Relaxed point defects in SiC (P63mc)

Each is one defect in a periodic cell, named by the atoms that it adds and removes. Nearby atoms may have rearranged, and its site needn't be the most stable one. Unless it was free, the lattice is the bulk crystal's, which may come from another functional.

Ta in place of one Si atom (C32Si31Ta, charge -3), loosely relaxed in r2SCAN:
64
Lattice="7.6885 2.6634 -5.0481 -1.5377 7.9901 -5.0481 7.6885 2.6634 5.0481" pbc="T T T"
C 7.686 9.748 -8.162
C 4.598 9.758 -8.168
Si 3.069 8.877 -7.539
Si 6.137 8.874 -7.541
C 7.675 6.531 -5.711
C 6.13 8.932 -5.656
C 4.62 6.2 -5.637
C 3.136 8.871 -5.649
C 9.247 8.911 -5.647
C 10.736 11.491 -5.648
Ta 7.681 4.435 -5.52
Si 0.042 7.054 -5.011
Si 3.077 7.089 -5.023
Si 9.225 7.146 -5.008
Si 6.129 7.166 -5.006
Si 4.622 9.791 -5.018
Si 7.684 9.769 -5.025
Si 10.758 9.758 -5.006
Si 12.253 12.392 -5.008
C 7.673 4.438 -3.176
C 1.529 4.439 -3.136
C 4.575 4.434 -3.11
C 10.767 4.432 -3.113
C 3.061 7.099 -3.128
C 6.126 7.122 -3.11
C 9.216 7.102 -3.119
C 12.274 7.104 -3.141
C 7.686 9.747 -3.142
C 4.599 9.756 -3.137
C 10.761 9.756 -3.109
C 13.814 9.771 -3.141
Si 3.029 3.523 -2.481
Si -0.017 3.554 -2.453
Si 6.162 3.566 -2.542
Si 9.183 3.564 -2.538
Si 1.532 6.202 -2.49
Si 4.598 6.212 -2.501
Si 7.671 6.182 -2.542
Si 10.751 6.21 -2.494
Si 3.074 8.87 -2.491
Si 6.142 8.916 -2.481
Si 9.214 8.869 -2.49
Si 12.327 8.853 -2.478
C 1.817 0.716 -0.665
C 13.549 6.053 -0.664
C 3.06 3.538 -0.59
C 6.139 3.57 -0.608
C 9.202 3.554 -0.606
C 4.596 6.214 -0.605
C 7.657 6.199 -0.607
C 10.697 6.188 -0.609
C 9.252 8.811 -0.601
C 6.145 8.881 -0.59
Si 3.13 1.746 0.037
Si 4.599 4.441 0.026
Si 10.75 4.425 0.024
Si 6.133 7.097 0.027
Si 9.2 7.066 0.031
Si 12.226 7.073 0.043
Si 7.671 4.438 0.053
C 7.678 4.433 1.92
C 10.77 4.434 1.906
Si 6.13 3.547 2.593
Si 9.225 3.542 2.592

Ta in place of one Si atom (C32Si31Ta, charge -2, atomic moments summing to 0.6 μB), loosely relaxed in r2SCAN:
64
Lattice="7.6885 2.6634 -5.0481 -1.5377 7.9901 -5.0481 7.6885 2.6634 5.0481" pbc="T T T"
C 4.609 9.771 -8.161
C 7.69 9.765 -8.163
Si 3.085 8.883 -7.534
Si 6.144 8.887 -7.541
C 7.696 6.522 -5.706
C 6.137 8.931 -5.653
C 4.632 6.202 -5.635
C 3.134 8.876 -5.646
C 9.252 8.914 -5.644
C 10.744 11.498 -5.644
Ta 7.643 4.461 -5.432
Si 4.555 4.412 -5.003
Si 0.051 7.074 -5.011
Si 3.086 7.094 -5.017
Si 6.144 7.164 -5.003
Si 9.24 7.155 -5
Si 4.624 9.789 -5.016
Si 7.692 9.772 -5.023
Si 10.762 9.765 -5.004
Si 12.262 12.387 -5
C 1.535 4.444 -3.133
C 4.589 4.441 -3.109
C 7.672 4.448 -3.14
C 10.762 4.435 -3.114
C 3.068 7.105 -3.125
C 6.135 7.12 -3.109
C 9.218 7.101 -3.112
C 12.275 7.112 -3.138
C 7.689 9.74 -3.138
C 4.605 9.761 -3.134
C 10.766 9.762 -3.106
C 13.817 9.781 -3.136
Si 3.055 3.545 -2.486
Si -0.026 3.583 -2.459
Si 6.171 3.583 -2.517
Si 9.183 3.574 -2.529
Si 1.539 6.215 -2.49
Si 4.605 6.217 -2.497
Si 7.668 6.18 -2.517
Si 10.751 6.213 -2.494
Si 3.073 8.873 -2.49
Si 6.145 8.897 -2.486
Si 9.224 8.864 -2.486
Si 12.325 8.863 -2.474
C 1.791 0.741 -0.673
C 13.575 6.05 -0.661
C 3.067 3.541 -0.591
C 6.147 3.573 -0.583
C 9.211 3.559 -0.585
C 4.605 6.217 -0.599
C 7.666 6.205 -0.582
C 10.711 6.198 -0.605
C 9.256 8.825 -0.597
C 6.155 8.887 -0.59
Si 3.123 1.744 0.036
Si 4.603 4.442 0.03
Si 10.759 4.431 0.026
Si 6.141 7.106 0.031
Si 9.21 7.078 0.033
Si 7.685 4.44 0.073
C 10.786 4.449 1.91
C 7.705 4.427 1.991
Si 9.275 3.52 2.569
Si 6.107 3.553 2.588

Ta in place of one Si atom (C32Si31Ta, atomic moments summing to 0.6 μB), loosely relaxed in r2SCAN:
64
Lattice="7.6885 2.6634 -5.0481 -1.5377 7.9901 -5.0481 7.6885 2.6634 5.0481" pbc="T T T"
C 4.609 9.768 -8.173
C 7.689 9.769 -8.178
Si 3.082 8.878 -7.547
Si 6.147 8.886 -7.55
C 4.624 6.208 -5.653
C 7.707 6.407 -5.705
C 3.111 8.877 -5.655
C 6.146 8.904 -5.659
C 9.245 8.904 -5.657
C 10.75 11.512 -5.657
Ta 7.667 4.446 -5.117
Si 0.031 7.072 -5.027
Si 3.082 7.099 -5.03
Si 6.138 7.146 -5.025
Si 9.255 7.149 -5.017
Si 4.62 9.771 -5.022
Si 7.694 9.763 -5.03
Si 10.765 9.764 -5.021
Si 12.274 12.379 -5.017
C 1.546 4.449 -3.137
C 4.598 4.44 -3.127
C 10.76 4.435 -3.129
C 3.073 7.103 -3.138
C 6.142 7.112 -3.128
C 9.22 7.101 -3.125
C 12.284 7.11 -3.136
C 7.69 9.746 -3.144
C 4.609 9.754 -3.136
C 10.761 9.766 -3.125
C 13.823 9.775 -3.136
C 7.665 4.449 -3.023
Si 3.07 3.549 -2.499
Si -0.002 3.593 -2.52
Si 6.131 3.557 -2.478
Si 9.218 3.553 -2.494
Si 1.544 6.221 -2.501
Si 4.608 6.217 -2.504
Si 7.67 6.226 -2.48
Si 10.754 6.212 -2.501
Si 3.072 8.869 -2.501
Si 6.149 8.883 -2.5
Si 9.228 8.871 -2.499
Si 12.3 8.878 -2.499
C 1.698 0.798 -0.681
C 13.677 6.103 -0.652
C 3.077 3.548 -0.601
C 6.146 3.558 -0.577
C 9.224 3.552 -0.581
C 4.611 6.216 -0.609
C 7.68 6.215 -0.577
C 10.736 6.205 -0.61
C 9.243 8.849 -0.608
C 6.155 8.879 -0.602
Si 3.12 1.764 0.022
Si 4.608 4.448 0.024
Si 7.686 4.44 0.04
Si 10.768 4.434 0.018
Si 6.14 7.102 0.024
Si 9.223 7.094 0.026
Si 12.253 7.092 0.024
C 10.782 4.447 1.904
C 7.69 4.438 1.972
Si 6.114 3.532 2.53
Si 9.272 3.525 2.515
